Relaxed point defects in Y2AlN3 (C2/c)

Each is one defect in a periodic cell, named by the atoms that it adds and removes. Nearby atoms may have rearranged, and its site needn't be the most stable one. Unless it was free, the lattice is the bulk crystal's, which may come from another functional.

One N vacancy (Al16N47Y32), relaxed in r2SCAN:
95
Lattice="-10.8772 0 0.1652 0.5689 0 -11.2924 16.3158 -10.3162 -0.2477" pbc="T T T"
N 7.177 -6.198 -11.085
N 1.707 -6.181 -11.003
N -1.014 -1.035 -10.968
N -6.247 -1.057 -10.773
Y 10.127 -6.243 -10.597
Y 4.701 -6.297 -10.513
Y -3.46 -1.098 -10.469
Y 2.011 -1.114 -10.44
N 10.405 -8.428 -9.995
N 4.999 -8.495 -9.903
N 2.315 -3.32 -9.879
Y 12.75 -8.144 -9.822
N -3.226 -3.297 -9.754
Al 15.523 -10.302 -9.684
Y 7.352 -8.148 -9.719
Y 4.611 -3.074 -9.722
Al 7.374 -5.142 -9.555
Y -0.86 -2.983 -9.591
Al 10.173 -10.241 -9.537
Al 1.937 -5.128 -9.477
N 13.978 -10.286 -8.699
N 8.629 -10.286 -8.57
N 8.59 -6.188 -8.587
N 5.865 -5.127 -8.552
N 3.141 -6.188 -8.516
N 0.427 -5.009 -8.469
N 0.427 -1.044 -8.469
Al 12.434 -10.241 -7.731
Al 7.085 -10.302 -7.584
Al -1.084 -5.128 -7.462
Al 4.356 -5.142 -7.549
Y 4.379 -8.148 -7.384
Y 9.858 -8.144 -7.447
N 12.203 -8.428 -7.274
Y 1.714 -2.983 -7.348
N 6.732 -8.495 -7.201
N 4.079 -3.297 -7.184
Y -3.758 -3.074 -7.217
N -1.461 -3.32 -7.06
Y 7.029 -6.297 -6.591
Y 1.604 -6.243 -6.506
Y -1.157 -1.114 -6.498
Y -6.564 -1.098 -6.304
N 10.023 -6.181 -6.101
N 4.554 -6.198 -6.019
N -3.777 -1.057 -6
N 1.867 -1.035 -5.971
N 9.608 -9.277 -5.458
N 4.12 -9.307 -5.414
N 1.485 -4.114 -5.36
N -4.001 -4.147 -5.261
Y 12.557 -9.189 -5.014
Y 7.152 -9.211 -4.901
Y 4.414 -4.06 -4.857
Y -1.032 -4.043 -4.777
N 7.458 -7.006 -4.304
N 2.003 -6.99 -4.212
N -0.722 -1.838 -4.199
Y 9.777 -7.311 -4.11
N -6.161 -1.838 -4.059
Y 4.321 -7.334 -4.033
Y 1.611 -2.165 -3.994
Al 7.099 -5.198 -3.904
Y -3.843 -2.163 -3.911
Al 1.663 -5.174 -3.824
Al -1.064 -0.029 -3.8
Al -6.496 -0.01 -3.671
N 11.019 -9.248 -2.988
N 5.581 -9.288 -2.906
N 5.581 -5.286 -2.906
N 2.869 -4.114 -2.858
N 0.142 -5.219 -2.823
N -2.584 -4.114 -2.788
N -2.59 -0.102 -2.815
N -8.003 -0.102 -2.666
Al 4.063 -5.198 -1.907
Y 6.84 -7.334 -1.779
Al -1.379 -5.174 -1.822
Al -4.097 -0.01 -1.81
Y 1.385 -7.311 -1.701
Y -1.326 -2.165 -1.653
Al -9.529 -0.029 -1.681
N 9.158 -6.99 -1.6
Y -6.75 -2.163 -1.57
N 3.704 -7.006 -1.507
N -4.432 -1.838 -1.422
N 1.006 -1.838 -1.447
Y 9.482 -9.189 -0.962
Y 4.009 -9.211 -0.911
Y 1.316 -4.043 -0.869
Y -4.13 -4.06 -0.789
N 12.431 -9.277 -0.519
N 7.041 -9.307 -0.397
N 4.286 -4.147 -0.386
N -1.2 -4.114 -0.286
